Relaxed crystal structures

Fe3Pd2Au (C2/m), relaxed in r2SCAN:
{"group": "C2/m", "cell": {"a": 7.48, "b": 7.891, "c": 6.06, "beta": 107.82}, "sites": [["Fe", "4i", 0.0923, 0, 0.3485], ["Fe", "4i", 0.2082, 0, -0.0085], ["Fe", "4g", 0, 0.241, 0], ["Au", "4i", 0.5733, 0, 0.3053], ["Pd", "8j", 0.3288, 0.2525, 0.3184]]}

Fe5Rh2Pd3 (C2/m), relaxed in r2SCAN:
{"group": "C2/m", "cell": {"a": 8.514, "b": 8.501, "c": 7.829, "beta": 105.72}, "sites": [["Fe", "4i", 0.0941, 0, 0.3864], ["Fe", "4i", 0.2967, 0, 0.206], ["Fe", "4i", 0.8014, 0, 0.1934], ["Fe", "8j", 0.0506, 0.2471, 0.2008], ["Pd", "4i", 0.6024, 0, 0.3888], ["Pd", "8j", 0.3476, 0.2591, 0.3859], ["Rh", "2a", 0, 0, 0], ["Rh", "2b", 0, 0.5, 0], ["Rh", "4e", 0.25, 0.25, 0]]}

Fe5Pd3 (P-1), relaxed in r2SCAN:
{"group": "P-1", "cell": {"a": 5.728, "b": 6.4, "c": 6.467, "alpha": 89.94, "beta": 90.1, "gamma": 116.09}, "sites": [["Fe", "2i", 0.1922, 0.1277, 0.1434], ["Pd", "2i", 0.6951, 0.1191, 0.1429], ["Pd", "2i", 0.4414, 0.6296, 0.1445], ["Pd", "2i", 0.9348, 0.6327, 0.1436], ["Fe", "2i", 0.8141, 0.8755, 0.3935], ["Fe", "2i", 0.3113, 0.877, 0.3844], ["Fe", "2i", 0.5586, 0.3701, 0.3834], ["Fe", "2i", 0.0654, 0.3776, 0.3847]]}

Fe6RhPd3 (C2/m), relaxed in r2SCAN:
{"group": "C2/m", "cell": {"a": 8.353, "b": 8.315, "c": 7.966, "beta": 105.16}, "sites": [["Fe", "4i", 0.0998, 0, 0.3895], ["Fe", "4i", 0.296, 0, 0.1957], ["Fe", "4i", 0.7984, 0, 0.1837], ["Fe", "8j", 0.0481, 0.2473, 0.1913], ["Fe", "4e", 0.25, 0.25, 0], ["Pd", "4i", 0.6009, 0, 0.3858], ["Pd", "8j", 0.3468, 0.2598, 0.3826], ["Rh", "2a", 0, 0, 0], ["Rh", "2b", 0, 0.5, 0]]}

Fe7Pd3 (C2/m), relaxed in r2SCAN:
{"group": "C2/m", "cell": {"a": 8.192, "b": 8.158, "c": 8.039, "beta": 104.85}, "sites": [["Fe", "4i", 0.098, 0, 0.385], ["Fe", "4i", 0.2946, 0, 0.1872], ["Fe", "4i", 0.7976, 0, 0.1796], ["Fe", "8j", 0.0465, 0.2479, 0.1843], ["Fe", "4e", 0.25, 0.25, 0], ["Pd", "4i", 0.5992, 0, 0.3825], ["Pd", "8j", 0.3466, 0.2576, 0.3813], ["Fe", "2a", 0, 0, 0], ["Fe", "2b", 0, 0.5, 0]]}

Fe6CoPd3 (C2/m), relaxed in r2SCAN:
{"group": "C2/m", "cell": {"a": 8.191, "b": 8.161, "c": 7.989, "beta": 105.07}, "sites": [["Co", "4i", 0.092, 0, 0.38], ["Fe", "4i", 0.292, 0, 0.1903], ["Fe", "4i", 0.801, 0, 0.1815], ["Fe", "8j", 0.0469, 0.2447, 0.1865], ["Fe", "4e", 0.25, 0.25, 0], ["Pd", "4i", 0.5989, 0, 0.3811], ["Pd", "8j", 0.3467, 0.2565, 0.3823], ["Fe", "2a", 0, 0, 0], ["Fe", "2b", 0, 0.5, 0]]}

Fe7Pd3 (P4/nmm), relaxed in r2SCAN:
{"group": "P4/nmm", "origin": 2, "cell": {"a": 2.882, "c": 31.082}, "sites": [["Fe", "2c", 0.25, 0.25, 0.0229], ["Fe", "2c", 0.25, 0.25, 0.9309], ["Pd", "2c", 0.25, 0.25, 0.1194], ["Pd", "2c", 0.25, 0.25, 0.8167], ["Fe", "2c", 0.25, 0.25, 0.2335], ["Fe", "2c", 0.25, 0.25, 0.7201], ["Fe", "2c", 0.25, 0.25, 0.3257], ["Fe", "2c", 0.25, 0.25, 0.6285], ["Fe", "2c", 0.25, 0.25, 0.4178], ["Pd", "2c", 0.25, 0.25, 0.532]]}

Fe7Pd3 (P4/mmm), relaxed in r2SCAN:
{"group": "P4/mmm", "cell": {"a": 3.878, "c": 17.5}, "sites": [["Pd", "1a", 0, 0, 0], ["Pd", "1c", 0.5, 0.5, 0], ["Pd", "2g", 0, 0, 0.205], ["Pd", "2g", 0, 0, 0.4018], ["Fe", "4i", 0, 0.5, 0.1049], ["Fe", "4i", 0, 0.5, 0.3037], ["Fe", "2e", 0, 0.5, 0.5], ["Fe", "2h", 0.5, 0.5, 0.208], ["Fe", "2h", 0.5, 0.5, 0.4017]]}

Fe7Pd3 (P-1), relaxed in r2SCAN:
{"group": "P-1", "cell": {"a": 5.759, "b": 6.436, "c": 8.078, "alpha": 94.67, "beta": 100.28, "gamma": 116.36}, "sites": [["Fe", "2i", 0.148, 0.0993, 0.3858], ["Pd", "2i", 0.6486, 0.0896, 0.3816], ["Pd", "2i", 0.3965, 0.5995, 0.3804], ["Pd", "2i", 0.8908, 0.6019, 0.3809], ["Fe", "2i", 0.4396, 0.292, 0.1853], ["Fe", "2i", 0.9464, 0.2951, 0.1841], ["Fe", "2i", 0.6977, 0.7979, 0.1804], ["Fe", "2i", 0.1926, 0.7989, 0.1837], ["Fe", "2i", 0.2517, 0.5037, 0], ["Fe", "1a", 0, 0, 0], ["Fe", "1d", 0.5, 0, 0]]}
